Relaxed structures from a DFT study of Si on Cu's site at the coherent twin boundary on (111) in Cu (Fm-3m)

They can include metastable forms and reference structures, such as a clean host or a free molecule. Learned potentials proposed many of the starting structures, and made any amorphous part.

A guest at one site (Cu191Si), relaxed in r2SCAN:
192
Lattice="7.5852 -4.3793 0 0 8.7586 0 0 0 33.0426" pbc="T T T"
Cu 5.057 -2.92 2.053
Cu 1.265 -0.729 2.055
Cu 3.792 -0.729 2.055
Cu 6.322 -0.731 2.056
Cu 0.001 1.46 2.055
Cu 2.528 1.46 2.051
Cu 5.056 1.46 2.055
Cu 1.265 3.649 2.055
Cu 3.792 3.649 2.055
Cu 6.32 3.649 2.056
Cu 0 5.839 2.053
Cu 2.528 5.841 2.056
Cu 6.319 -3.649 4.115
Cu 2.528 -1.456 4.124
Cu 5.057 -1.461 4.115
Cu 1.265 0.73 4.121
Cu 3.792 0.73 4.121
Cu 6.322 0.73 4.115
Cu 0.003 2.918 4.124
Cu 2.528 2.918 4.121
Cu 5.054 2.918 4.124
Cu 1.263 5.11 4.115
Cu 3.794 5.11 4.115
Cu 0 7.297 4.115
Cu 3.794 -2.186 6.182
Cu 6.323 -2.193 6.182
Cu 2.528 0.006 6.197
Cu 5.071 -0.008 6.172
Cu 1.269 2.187 6.197
Cu 3.788 2.187 6.197
Cu 6.319 2.186 6.182
Cu 0.004 4.379 6.182
Cu 2.528 4.396 6.172
Cu 5.053 4.379 6.182
Cu 7.571 4.371 6.172
Cu 1.262 6.572 6.182
Cu 5.057 -2.92 8.255
Cu 1.263 -0.719 8.255
Cu 3.794 -0.719 8.255
Cu 6.328 -0.734 8.255
Cu 0.008 1.453 8.255
Si 2.528 1.46 8.255
Cu 5.048 1.453 8.255
Cu 1.274 3.645 8.255
Cu 3.783 3.645 8.255
Cu 6.314 3.645 8.255
Cu 0 5.839 8.255
Cu 2.528 5.847 8.255
Cu 3.794 -2.186 10.328
Cu 6.323 -2.193 10.328
Cu 2.528 0.006 10.313
Cu 5.071 -0.008 10.338
Cu 1.269 2.187 10.313
Cu 3.788 2.187 10.313
Cu 6.319 2.186 10.328
Cu 0.004 4.379 10.328
Cu 2.528 4.396 10.338
Cu 5.053 4.379 10.328
Cu 7.571 4.371 10.338
Cu 1.262 6.572 10.328
Cu 6.319 -3.649 12.395
Cu 2.528 -1.456 12.386
Cu 5.057 -1.461 12.395
Cu 1.265 0.73 12.39
Cu 3.792 0.73 12.39
Cu 6.322 0.73 12.395
Cu 0.003 2.918 12.386
Cu 2.528 2.918 12.39
Cu 5.054 2.918 12.386
Cu 1.263 5.11 12.395
Cu 3.794 5.11 12.395
Cu 0 7.297 12.395
Cu 5.057 -2.92 14.457
Cu 1.265 -0.729 14.455
Cu 3.792 -0.729 14.455
Cu 6.322 -0.731 14.454
Cu 0.001 1.46 14.455
Cu 2.528 1.46 14.459
Cu 5.056 1.46 14.455
Cu 1.265 3.649 14.455
Cu 3.792 3.649 14.455
Cu 6.32 3.649 14.454
Cu 0 5.839 14.457
Cu 2.528 5.841 14.454
Cu 3.792 -2.19 16.519
Cu 6.321 -2.189 16.519
Cu -0.001 0 16.518
Cu 2.528 0 16.52
Cu 5.057 0 16.518
Cu 1.264 2.19 16.52
Cu 3.793 2.19 16.52
Cu 6.321 2.19 16.519
Cu 0 4.379 16.519
Cu 2.528 4.38 16.518
Cu 5.057 4.379 16.519
Cu 1.264 6.569 16.519
Cu 6.321 -3.649 18.583
Cu 2.528 -1.46 18.583
Cu 5.057 -1.46 18.583
Cu 1.264 0.73 18.582
Cu 3.793 0.73 18.582
Cu 6.321 0.73 18.583
Cu -0.001 2.92 18.583
Cu 2.528 2.92 18.582
Cu 5.057 2.92 18.583
Cu 1.264 5.109 18.583
Cu 3.793 5.109 18.583
Cu 0 7.299 18.583
Cu 5.057 -2.92 20.647
Cu 1.264 -0.73 20.646
Cu 3.793 -0.73 20.646
Cu 6.321 -0.73 20.646
Cu 0 1.46 20.646
Cu 2.528 1.46 20.645
Cu 5.057 1.46 20.646
Cu 1.264 3.649 20.646
Cu 3.793 3.649 20.646
Cu 6.321 3.649 20.646
Cu 0 5.839 20.647
Cu 2.528 5.839 20.646
Cu 3.792 -2.189 22.709
Cu 6.321 -2.189 22.709
Cu 0 0 22.708
Cu 2.528 0 22.708
Cu 5.057 0 22.708
Cu 1.264 2.19 22.708
Cu 3.792 2.19 22.708
Cu 6.321 2.19 22.709
Cu 0 4.379 22.709
Cu 2.528 4.38 22.708
Cu 5.057 4.379 22.709
Cu 1.265 6.569 22.709
Cu 6.321 -3.65 24.776
Cu 2.528 -1.459 24.776
Cu 5.057 -1.46 24.776
Cu 1.264 0.73 24.776
Cu 3.793 0.73 24.776
Cu 6.321 0.729 24.776
Cu 0.001 2.919 24.776
Cu 2.528 2.92 24.776
Cu 5.056 2.919 24.776
Cu 1.264 5.11 24.776
Cu 3.792 5.11 24.776
Cu 0 7.299 24.776
Cu 3.792 -2.189 26.844
Cu 6.321 -2.189 26.844
Cu 0 0 26.845
Cu 2.528 0 26.845
Cu 5.057 0 26.845
Cu 1.264 2.19 26.845
Cu 3.792 2.19 26.845
Cu 6.321 2.19 26.844
Cu 0 4.379 26.844
Cu 2.528 4.38 26.845
Cu 5.057 4.379 26.844
Cu 1.265 6.569 26.844
Cu 5.057 -2.92 28.906
Cu 1.264 -0.73 28.907
Cu 3.793 -0.73 28.907
Cu 6.321 -0.73 28.907
Cu 0 1.46 28.907
Cu 2.528 1.46 28.908
Cu 5.057 1.46 28.907
Cu 1.264 3.649 28.907
Cu 3.793 3.649 28.907
Cu 6.321 3.649 28.907
Cu 0 5.839 28.906
Cu 2.528 5.839 28.907
Cu 6.321 -3.649 30.97
Cu 2.528 -1.46 30.97
Cu 5.057 -1.46 30.97
Cu 1.264 0.73 30.971
Cu 3.793 0.73 30.971
Cu 6.321 0.73 30.97
Cu -0.001 2.92 30.97
Cu 2.528 2.92 30.971
Cu 5.057 2.92 30.97
Cu 1.264 5.109 30.97
Cu 3.793 5.109 30.97
Cu 0 7.299 30.97
Cu 3.792 -2.19 33.034
Cu 6.321 -2.189 33.034
Cu -0.001 0 33.034
Cu 2.528 0 33.033
Cu 5.057 0 33.034
Cu 1.264 2.19 33.033
Cu 3.793 2.19 33.033
Cu 6.321 2.19 33.034
Cu 0 4.379 33.034
Cu 2.528 4.38 33.034
Cu 5.057 4.379 33.034
Cu 1.264 6.569 33.034

A guest at one site (Cu191Si), relaxed in r2SCAN:
192
Lattice="7.5852 -4.3793 0 0 8.7586 0 0 0 33.0426" pbc="T T T"
Cu 5.059 -2.921 2.059
Cu 1.263 -0.729 2.053
Cu 3.794 -0.729 2.053
Cu 6.319 -0.729 2.053
Cu 0 1.458 2.053
Cu 2.526 1.458 2.059
Cu 5.057 1.458 2.053
Cu 1.266 3.651 2.053
Cu 3.791 3.65 2.053
Cu 6.322 3.65 2.053
Cu 0 5.842 2.059
Cu 2.529 5.837 2.053
Cu 6.326 -3.652 4.128
Cu 2.54 -1.467 4.107
Cu 5.06 -1.461 4.121
Cu 1.259 0.727 4.128
Cu 3.79 0.727 4.121
Cu 6.32 0.733 4.121
Cu 0 2.933 4.107
Cu 2.525 2.919 4.121
Cu 5.045 2.913 4.107
Cu 1.265 5.112 4.121
Cu 3.795 5.107 4.121
Cu 0 7.305 4.128
Cu 3.793 -2.19 6.186
Cu 6.326 -2.197 6.187
Si 0 0 6.195
Cu 2.519 0 6.187
Cu 5.057 0 6.187
Cu 1.259 2.182 6.187
Cu 3.792 2.189 6.186
Cu 6.325 2.198 6.187
Cu 0 4.38 6.186
Cu 2.528 4.379 6.187
Cu 5.066 4.379 6.187
Cu 1.26 6.577 6.187
Cu 5.046 -2.913 8.271
Cu 1.26 -0.727 8.253
Cu 3.791 -0.729 8.258
Cu 6.321 -0.732 8.258
Cu 0 1.455 8.253
Cu 2.539 1.466 8.271
Cu 5.059 1.461 8.258
Cu 1.264 3.647 8.258
Cu 3.794 3.65 8.258
Cu 6.325 3.652 8.253
Cu 0 5.826 8.271
Cu 2.527 5.84 8.258
Cu 3.789 -2.188 10.333
Cu 6.322 -2.191 10.327
Cu 0 0 10.334
Cu 2.527 0 10.327
Cu 5.057 0 10.328
Cu 1.263 2.188 10.327
Cu 3.796 2.192 10.333
Cu 6.322 2.191 10.327
Cu 0 4.375 10.333
Cu 2.528 4.379 10.328
Cu 5.059 4.379 10.327
Cu 1.263 6.57 10.327
Cu 6.321 -3.649 12.394
Cu 2.527 -1.459 12.392
Cu 5.057 -1.46 12.39
Cu 1.264 0.73 12.394
Cu 3.792 0.73 12.39
Cu 6.321 0.73 12.39
Cu 0 2.918 12.392
Cu 2.528 2.919 12.39
Cu 5.058 2.92 12.392
Cu 1.264 5.11 12.39
Cu 3.793 5.109 12.39
Cu 0 7.299 12.394
Cu 5.056 -2.919 14.455
Cu 1.264 -0.73 14.457
Cu 3.793 -0.73 14.453
Cu 6.321 -0.73 14.453
Cu 0 1.46 14.457
Cu 2.529 1.46 14.455
Cu 5.057 1.46 14.453
Cu 1.264 3.65 14.453
Cu 3.792 3.649 14.453
Cu 6.321 3.649 14.457
Cu 0 5.839 14.455
Cu 2.529 5.839 14.453
Cu 3.792 -2.19 16.518
Cu 6.321 -2.189 16.518
Cu 0 0 16.519
Cu 2.529 0 16.518
Cu 5.057 0 16.517
Cu 1.264 2.19 16.518
Cu 3.793 2.19 16.518
Cu 6.321 2.189 16.518
Cu 0 4.379 16.518
Cu 2.528 4.379 16.517
Cu 5.056 4.379 16.518
Cu 1.265 6.568 16.518
Cu 6.321 -3.649 18.581
Cu 2.529 -1.46 18.582
Cu 5.056 -1.46 18.581
Cu 1.264 0.73 18.581
Cu 3.793 0.73 18.581
Cu 6.321 0.73 18.581
Cu 0 2.92 18.582
Cu 2.529 2.92 18.581
Cu 5.056 2.919 18.582
Cu 1.264 5.109 18.581
Cu 3.792 5.109 18.581
Cu 0 7.298 18.581
Cu 5.057 -2.92 20.644
Cu 1.264 -0.73 20.644
Cu 3.793 -0.73 20.645
Cu 6.321 -0.73 20.645
Cu 0 1.46 20.644
Cu 2.528 1.46 20.644
Cu 5.057 1.46 20.645
Cu 1.264 3.65 20.645
Cu 3.793 3.649 20.645
Cu 6.321 3.65 20.644
Cu 0 5.839 20.644
Cu 2.529 5.839 20.645
Cu 3.793 -2.19 22.707
Cu 6.321 -2.19 22.707
Cu 0 0 22.707
Cu 2.528 0 22.707
Cu 5.057 0 22.707
Cu 1.264 2.189 22.707
Cu 3.792 2.19 22.707
Cu 6.321 2.19 22.707
Cu 0 4.379 22.707
Cu 2.528 4.379 22.707
Cu 5.057 4.379 22.707
Cu 1.264 6.569 22.707
Cu 6.321 -3.649 24.776
Cu 2.529 -1.46 24.775
Cu 5.057 -1.46 24.775
Cu 1.264 0.73 24.776
Cu 3.792 0.73 24.775
Cu 6.321 0.73 24.775
Cu 0 2.92 24.775
Cu 2.528 2.919 24.775
Cu 5.056 2.919 24.775
Cu 1.264 5.109 24.775
Cu 3.793 5.109 24.775
Cu 0 7.299 24.776
Cu 3.793 -2.19 26.843
Cu 6.321 -2.19 26.843
Cu 0 0 26.844
Cu 2.528 0 26.843
Cu 5.057 0 26.842
Cu 1.264 2.19 26.843
Cu 3.793 2.19 26.843
Cu 6.321 2.19 26.843
Cu 0 4.379 26.843
Cu 2.528 4.379 26.842
Cu 5.057 4.379 26.843
Cu 1.264 6.569 26.843
Cu 5.056 -2.919 28.905
Cu 1.264 -0.73 28.906
Cu 3.793 -0.73 28.906
Cu 6.321 -0.73 28.906
Cu 0 1.46 28.906
Cu 2.529 1.46 28.905
Cu 5.057 1.46 28.906
Cu 1.264 3.649 28.906
Cu 3.792 3.65 28.906
Cu 6.321 3.649 28.906
Cu 0 5.838 28.905
Cu 2.528 5.839 28.906
Cu 6.32 -3.649 30.968
Cu 2.529 -1.46 30.969
Cu 5.056 -1.46 30.97
Cu 1.265 0.73 30.968
Cu 3.793 0.731 30.97
Cu 6.321 0.729 30.97
Cu 0 2.92 30.969
Cu 2.529 2.92 30.97
Cu 5.057 2.919 30.969
Cu 1.264 5.108 30.97
Cu 3.792 5.11 30.97
Cu 0 7.298 30.968
Cu 3.793 -2.19 33.035
Cu 6.321 -2.19 33.032
Cu 0 0 33.027
Cu 2.528 0 33.032
Cu 5.057 0 33.031
Cu 1.264 2.189 33.032
Cu 3.792 2.189 33.035
Cu 6.321 2.19 33.032
Cu 0 4.38 33.035
Cu 2.528 4.379 33.031
Cu 5.057 4.379 33.032
Cu 1.264 6.569 33.032

A guest at one site (Cu191Si), relaxed in r2SCAN:
192
Lattice="7.5852 -4.3793 0 0 8.7586 0 0 0 33.0426" pbc="T T T"
Cu 3.804 -0.737 2.043
Cu 6.309 3.643 2.043
Cu 1.264 3.663 2.043
Cu 1.264 -0.724 2.063
Cu 6.324 -0.731 2.057
Cu 0.005 1.457 2.063
Cu 2.523 1.457 2.063
Cu 5.054 1.457 2.057
Cu 7.584 1.463 2.057
Cu 3.789 3.649 2.057
Cu 2.529 5.842 2.057
Cu 5.059 5.837 2.057
Cu 6.331 -3.649 4.123
Cu 2.523 -1.452 4.123
Cu 5.056 -1.46 4.123
Si 1.264 0.73 4.125
Cu 3.783 0.73 4.123
Cu 6.321 0.73 4.123
Cu 0.005 2.911 4.123
Cu 2.524 2.911 4.123
Cu 5.057 2.92 4.123
Cu 1.264 5.109 4.123
Cu 3.793 5.109 4.123
Cu 0.005 7.307 4.123
Cu 6.309 -2.183 6.202
Cu 0.005 0.003 6.183
Cu 2.523 0.003 6.183
Cu 5.054 0.003 6.189
Cu 7.584 -0.003 6.189
Cu 1.264 2.184 6.183
Cu 3.804 2.196 6.202
Cu 6.325 2.191 6.189
Cu 2.529 4.376 6.189
Cu 5.059 4.382 6.189
Cu 1.264 6.555 6.202
Cu 3.789 6.57 6.189
Cu 1.264 -0.729 8.262
Cu 3.79 -0.728 8.257
Cu 6.321 -0.728 8.262
Cu 0.001 1.459 8.262
Cu 2.527 1.459 8.262
Cu 5.059 1.459 8.262
Cu 7.584 1.459 8.262
Cu 1.264 3.647 8.257
Cu 3.793 3.651 8.262
Cu 6.323 3.651 8.257
Cu 2.53 5.838 8.262
Cu 5.055 5.839 8.262
Cu 3.792 -2.189 10.328
Cu 6.321 -2.19 10.329
Cu 0 0 10.331
Cu 2.529 0 10.331
Cu 5.056 0 10.328
Cu 1.264 2.19 10.331
Cu 3.793 2.19 10.329
Cu 6.321 2.191 10.328
Cu 0.001 4.378 10.328
Cu 2.528 4.378 10.328
Cu 5.058 4.379 10.328
Cu 1.264 6.569 10.329
Cu 6.321 -3.649 12.392
Cu 2.528 -1.46 12.392
Cu 5.057 -1.46 12.391
Cu 1.264 0.73 12.392
Cu 3.793 0.73 12.392
Cu 6.321 0.73 12.39
Cu 0 2.92 12.392
Cu 2.529 2.92 12.392
Cu 5.057 2.92 12.391
Cu 1.264 5.109 12.391
Cu 3.793 5.109 12.39
Cu 0 7.299 12.392
Cu 5.056 -2.919 14.454
Cu 1.264 -0.73 14.454
Cu 3.793 -0.73 14.455
Cu 6.321 -0.73 14.454
Cu 0 1.46 14.454
Cu 2.528 1.46 14.454
Cu 5.057 1.46 14.454
Cu 1.264 3.65 14.455
Cu 3.793 3.65 14.454
Cu 6.321 3.649 14.455
Cu 0 5.839 14.454
Cu 2.529 5.839 14.454
Cu 3.793 -2.19 16.518
Cu 6.321 -2.19 16.517
Cu 0 0 16.517
Cu 2.528 0 16.517
Cu 5.057 0 16.518
Cu 1.264 2.19 16.517
Cu 3.793 2.19 16.517
Cu 6.321 2.19 16.518
Cu 0 4.38 16.518
Cu 2.528 4.38 16.518
Cu 5.057 4.379 16.518
Cu 1.264 6.569 16.517
Cu 6.321 -3.649 18.581
Cu 2.528 -1.46 18.581
Cu 5.057 -1.46 18.581
Cu 1.264 0.73 18.58
Cu 3.793 0.73 18.581
Cu 6.321 0.73 18.581
Cu 0 2.919 18.581
Cu 2.528 2.919 18.581
Cu 5.056 2.919 18.581
Cu 1.264 5.11 18.581
Cu 3.793 5.109 18.581
Cu 0 7.299 18.581
Cu 5.057 -2.919 20.644
Cu 1.264 -0.73 20.644
Cu 3.793 -0.73 20.643
Cu 6.321 -0.73 20.644
Cu 0 1.46 20.644
Cu 2.528 1.46 20.644
Cu 5.057 1.46 20.644
Cu 1.264 3.65 20.643
Cu 3.793 3.649 20.644
Cu 6.321 3.649 20.643
Cu 0 5.839 20.644
Cu 2.528 5.839 20.644
Cu 3.793 -2.189 22.706
Cu 6.321 -2.189 22.706
Cu 0 0 22.707
Cu 2.528 0 22.707
Cu 5.057 0 22.706
Cu 1.264 2.19 22.707
Cu 3.793 2.19 22.706
Cu 6.321 2.19 22.706
Cu 0 4.379 22.706
Cu 2.528 4.379 22.706
Cu 5.057 4.379 22.706
Cu 1.264 6.569 22.706
Cu 6.321 -3.649 24.774
Cu 2.528 -1.46 24.774
Cu 5.056 -1.46 24.774
Cu 1.264 0.73 24.775
Cu 3.793 0.73 24.774
Cu 6.321 0.73 24.773
Cu 0 2.919 24.774
Cu 2.529 2.919 24.774
Cu 5.057 2.92 24.774
Cu 1.264 5.109 24.774
Cu 3.793 5.109 24.773
Cu 0 7.299 24.774
Cu 3.792 -2.19 26.842
Cu 6.32 -2.189 26.842
Cu 0 0 26.842
Cu 2.528 0 26.842
Cu 5.057 0 26.842
Cu 1.264 2.19 26.842
Cu 3.793 2.19 26.842
Cu 6.321 2.189 26.842
Cu 0 4.379 26.842
Cu 2.529 4.379 26.842
Cu 5.057 4.38 26.842
Cu 1.264 6.568 26.842
Cu 5.056 -2.919 28.905
Cu 1.264 -0.731 28.903
Cu 3.793 -0.73 28.905
Cu 6.32 -0.73 28.905
Cu -0.001 1.46 28.903
Cu 2.529 1.46 28.903
Cu 5.057 1.461 28.905
Cu 1.264 3.649 28.905
Cu 3.793 3.649 28.905
Cu 6.321 3.649 28.905
Cu 0 5.838 28.905
Cu 2.528 5.838 28.905
Cu 6.321 -3.649 30.968
Cu 2.528 -1.46 30.968
Cu 5.057 -1.46 30.971
Cu 1.264 0.73 30.962
Cu 3.792 0.73 30.968
Cu 6.321 0.73 30.967
Cu 0 2.919 30.968
Cu 2.528 2.919 30.968
Cu 5.057 2.919 30.971
Cu 1.264 5.109 30.971
Cu 3.793 5.109 30.967
Cu 0 7.299 30.968
Cu 6.323 -2.191 33.036
Cu 0.001 0.001 33.03
Cu 2.527 0.001 33.03
Cu 5.058 0.001 33.031
Cu 7.584 0.001 33.031
Cu 1.264 2.189 33.03
Cu 3.79 2.188 33.036
Cu 6.321 2.188 33.031
Cu 2.53 4.38 33.031
Cu 5.055 4.38 33.031
Cu 1.264 6.572 33.036
Cu 3.793 6.567 33.031

A guest at one site (Cu191Si), relaxed in r2SCAN:
192
Lattice="7.5852 -4.3793 0 0 8.7586 0 0 0 33.0426" pbc="T T T"
Cu 2.528 0.006 -0.002
Cu 1.269 2.187 -0.002
Cu 3.787 2.187 -0.002
Cu 5.057 -2.92 2.059
Cu 1.269 -0.721 2.059
Cu 3.788 -0.721 2.059
Cu 6.321 -0.73 2.059
Cu 0.01 1.46 2.059
Si 2.528 1.46 2.059
Cu 5.047 1.46 2.059
Cu 1.269 3.641 2.059
Cu 3.788 3.641 2.059
Cu 6.321 3.649 2.059
Cu 0 5.839 2.059
Cu 2.528 5.839 2.059
Cu 6.323 -3.647 4.125
Cu 5.053 -1.459 4.125
Cu 7.574 -1.453 4.139
Cu 1.269 0.733 4.12
Cu 3.787 0.733 4.12
Cu 6.319 0.732 4.125
Cu 2.528 2.914 4.12
Cu 5.068 2.926 4.139
Cu 1.263 5.106 4.125
Cu 3.794 5.106 4.125
Cu 0.003 7.3 4.125
Cu 2.528 7.285 4.139
Cu 3.794 -2.191 6.193
Cu 6.319 -2.19 6.193
Cu 0.002 0.001 6.187
Cu 2.528 0.001 6.193
Cu 5.055 0.001 6.187
Cu 1.265 2.189 6.193
Cu 3.792 2.189 6.193
Cu 6.323 2.189 6.193
Cu 0 4.381 6.193
Cu 2.528 4.377 6.187
Cu 5.057 4.381 6.193
Cu 1.263 6.568 6.193
Cu 5.057 -2.92 8.261
Cu 1.264 -0.729 8.26
Cu 3.792 -0.729 8.26
Cu 6.321 -0.73 8.257
Cu 0 1.46 8.26
Cu 2.528 1.46 8.266
Cu 5.056 1.46 8.26
Cu 1.264 3.649 8.26
Cu 3.792 3.649 8.26
Cu 6.321 3.65 8.257
Cu 0 5.839 8.261
Cu 2.528 5.839 8.257
Cu 3.792 -2.19 10.327
Cu 6.321 -2.189 10.327
Cu 0 0 10.327
Cu 2.528 -0.001 10.33
Cu 5.057 0 10.327
Cu 1.264 2.19 10.33
Cu 3.793 2.19 10.33
Cu 6.321 2.19 10.327
Cu -0.001 4.379 10.327
Cu 2.528 4.38 10.327
Cu 5.057 4.379 10.327
Cu 1.265 6.568 10.327
Cu 6.321 -3.649 12.39
Cu 2.528 -1.461 12.391
Cu 5.057 -1.46 12.39
Cu 1.264 0.73 12.39
Cu 3.793 0.73 12.39
Cu 6.321 0.73 12.39
Cu -0.001 2.92 12.391
Cu 2.528 2.92 12.39
Cu 5.057 2.92 12.391
Cu 1.264 5.109 12.39
Cu 3.793 5.109 12.39
Cu 0 7.299 12.39
Cu 5.057 -2.92 14.454
Cu 1.264 -0.73 14.453
Cu 3.793 -0.73 14.453
Cu 6.321 -0.73 14.453
Cu 0 1.46 14.453
Cu 2.528 1.46 14.453
Cu 5.057 1.46 14.453
Cu 1.264 3.649 14.453
Cu 3.793 3.649 14.453
Cu 6.321 3.65 14.453
Cu 0 5.839 14.454
Cu 2.528 5.839 14.453
Cu 3.792 -2.189 16.517
Cu 6.321 -2.189 16.517
Cu 0 0 16.517
Cu 2.528 0 16.516
Cu 5.057 0 16.517
Cu 1.264 2.19 16.516
Cu 3.792 2.19 16.516
Cu 6.321 2.19 16.517
Cu 0 4.379 16.517
Cu 2.528 4.379 16.517
Cu 5.057 4.379 16.517
Cu 1.265 6.569 16.517
Cu 6.321 -3.65 18.58
Cu 2.528 -1.46 18.58
Cu 5.057 -1.46 18.58
Cu 1.264 0.73 18.58
Cu 3.793 0.73 18.58
Cu 6.321 0.73 18.58
Cu 0 2.919 18.58
Cu 2.528 2.919 18.58
Cu 5.057 2.919 18.58
Cu 1.265 5.109 18.58
Cu 3.792 5.109 18.58
Cu 0 7.299 18.58
Cu 5.057 -2.92 20.642
Cu 1.264 -0.73 20.643
Cu 3.793 -0.73 20.643
Cu 6.321 -0.73 20.643
Cu 0 1.46 20.643
Cu 2.528 1.46 20.644
Cu 5.057 1.46 20.643
Cu 1.264 3.649 20.643
Cu 3.793 3.649 20.643
Cu 6.321 3.649 20.643
Cu 0 5.839 20.642
Cu 2.528 5.839 20.643
Cu 3.792 -2.19 22.705
Cu 6.321 -2.189 22.705
Cu 0 0 22.706
Cu 2.528 0 22.706
Cu 5.057 0 22.706
Cu 1.264 2.19 22.706
Cu 3.793 2.19 22.706
Cu 6.321 2.19 22.705
Cu 0 4.379 22.705
Cu 2.528 4.379 22.706
Cu 5.057 4.379 22.705
Cu 1.264 6.568 22.705
Cu 6.321 -3.649 24.773
Cu 5.056 -1.46 24.773
Cu 7.584 -1.459 24.773
Cu 1.264 0.73 24.773
Cu 3.792 0.73 24.773
Cu 6.321 0.73 24.773
Cu 2.528 2.919 24.773
Cu 5.058 2.92 24.773
Cu 1.264 5.109 24.773
Cu 3.793 5.109 24.773
Cu 0.001 7.299 24.773
Cu 2.528 7.298 24.773
Cu 6.321 -2.189 26.842
Cu 0 0 26.841
Cu 2.528 -0.001 26.84
Cu 5.057 0 26.841
Cu 7.584 0 26.842
Cu 1.264 2.19 26.84
Cu 3.793 2.19 26.84
Cu 6.321 2.19 26.842
Cu 2.528 4.379 26.841
Cu 5.058 4.379 26.842
Cu 1.265 6.568 26.842
Cu 3.792 6.568 26.842
Cu 5.057 -2.92 28.903
Cu 1.265 -0.73 28.904
Cu 3.792 -0.73 28.904
Cu 6.321 -0.73 28.906
Cu 0 1.46 28.904
Cu 2.528 1.46 28.898
Cu 5.056 1.46 28.904
Cu 1.264 3.649 28.904
Cu 3.793 3.649 28.904
Cu 6.321 3.649 28.906
Cu 0 5.839 28.903
Cu 2.528 5.839 28.906
Cu 6.319 -3.649 30.967
Cu 2.528 -1.457 30.972
Cu 5.057 -1.462 30.967
Cu 1.265 0.73 30.966
Cu 3.792 0.73 30.966
Cu 6.323 0.731 30.967
Cu 0.002 2.918 30.972
Cu 2.528 2.918 30.966
Cu 5.055 2.918 30.972
Cu 1.263 5.11 30.967
Cu 3.794 5.11 30.967
Cu 0 7.297 30.967
Cu 3.793 -2.186 33.035
Cu 6.323 -2.192 33.035
Cu 5.068 -0.007 33.021
Cu 6.319 2.187 33.035
Cu 0.003 4.378 33.035
Cu 2.528 4.393 33.021
Cu 5.053 4.378 33.035
Cu 7.574 4.373 33.021
Cu 1.263 6.572 33.035
